Relaxed structures: P63/mmc Zr(0001) on Fm-3m ZrO2(111)

4 cells of Zr(0001) on 3 of ZrO2(111), with [2-1-10] along [1-21]; the film is strained by −3.9% and −3.9% in the plane and +2.8% along its normal. The learned potential PET-MAD placed the film on the substrate, for up to three pairs of terminations. DFT then relaxed up to 6 Å on each side of the interface, with the rest of the substrate held and the rest of the film rigid, and the same atoms of each slab alone.

The interface (O42Zr41), relaxed in r2SCAN+rVV10:
83
Lattice="0 6.2226 0 -5.3889 -3.1113 0 0 0 44.8" pbc="T T F"
O -5.386 -1.037 6.627
O -3.59 2.074 6.627
O -1.793 5.186 6.627
Zr -3.594 -0.008 7.421
Zr -1.798 3.103 7.421
Zr -0.002 6.214 7.421
O -5.387 1.035 8.161
O -1.794 1.035 8.161
O -3.591 4.146 8.161
O -3.592 -0.002 9.569
O -5.388 3.109 9.569
O -1.796 3.109 9.569
Zr -3.597 -2.076 10.315
Zr -1.801 1.035 10.315
Zr -0.004 4.146 10.315
O -5.388 -1.039 11.043
O -3.592 2.073 11.043
O -1.796 5.184 11.043
O -3.593 -2.074 12.513
O -1.796 1.037 12.513
O 0 4.148 12.513
Zr -1.796 -1.037 13.247
Zr -3.593 2.074 13.247
Zr 0 2.074 13.247
O -3.593 0 13.98
O 0 0 13.98
O -1.796 3.111 13.98
O -1.796 -1.037 15.447
O -3.593 2.074 15.447
O 0 2.074 15.447
Zr -3.593 0 16.18
Zr 0 0 16.18
Zr -1.796 3.111 16.18
O -3.593 -2.074 16.913
O -1.796 1.037 16.913
O 0 4.148 16.913
O -3.593 0 18.38
O 0 0 18.38
O -1.796 3.111 18.38
Zr -3.593 -2.074 19.113
Zr -1.796 1.037 19.113
Zr 0 4.148 19.113
O -1.796 -1.037 19.847
O -3.593 2.074 19.847
O 0 2.074 19.847
O -3.594 -2.075 21.281
O -5.388 1.037 21.324
O -1.796 1.036 21.321
Zr -5.387 -1.038 22.036
Zr -3.592 2.078 22.036
Zr -1.799 5.181 22.038
O -5.346 -3.082 22.77
O -3.588 -0.054 22.768
O -1.844 3.134 22.765
O -3.599 1.984 24.279
O -0.076 2.128 24.28
O -1.714 5.218 24.282
Zr -5.35 -3.066 24.987
Zr -3.576 -0.06 24.987
Zr -1.861 3.121 24.991
O -3.596 -2.074 25.506
O -5.379 1.038 26.136
O -1.794 1.032 26.06
Zr -3.588 1.128 27.726
Zr -0.815 2.564 27.733
Zr -3.591 4.142 27.735
Zr -0.969 5.66 27.732
Zr -4.476 -0.478 30.364
Zr -1.781 1.055 30.366
Zr -4.511 2.587 30.373
Zr -1.77 4.142 30.374
Zr -3.593 1.031 33.064
Zr -0.898 2.586 33.064
Zr -3.593 4.142 33.064
Zr -0.898 5.698 33.064
Zr -4.496 -0.534 35.721
Zr -1.802 1.022 35.721
Zr -4.496 2.577 35.721
Zr -1.802 4.133 35.721
Zr -3.628 1.013 38.199
Zr -0.934 2.569 38.199
Zr -3.628 4.125 38.199
Zr -0.934 5.68 38.199

The strained slab of P63/mmc Zr(0001) alone (Zr20), relaxed in r2SCAN+rVV10:
20
Lattice="0 6.2226 0 -5.3889 -3.1113 0 0 0 24" pbc="T T F"
Zr -3.572 -2.023 6.806
Zr -0.891 -0.483 6.82
Zr -3.569 1.091 6.798
Zr -0.897 2.625 6.822
Zr -4.507 -0.528 9.293
Zr -1.814 1.013 9.315
Zr -4.505 2.579 9.296
Zr -1.811 4.129 9.316
Zr -3.59 -2.062 12.013
Zr -0.895 -0.506 12.013
Zr -3.59 1.049 12.013
Zr -0.895 2.605 12.013
Zr -4.493 -0.516 14.669
Zr -1.799 1.04 14.669
Zr -4.493 2.596 14.669
Zr -1.799 4.151 14.669
Zr -3.626 -2.08 17.148
Zr -0.931 -0.524 17.148
Zr -3.626 1.032 17.148
Zr -0.931 2.587 17.148
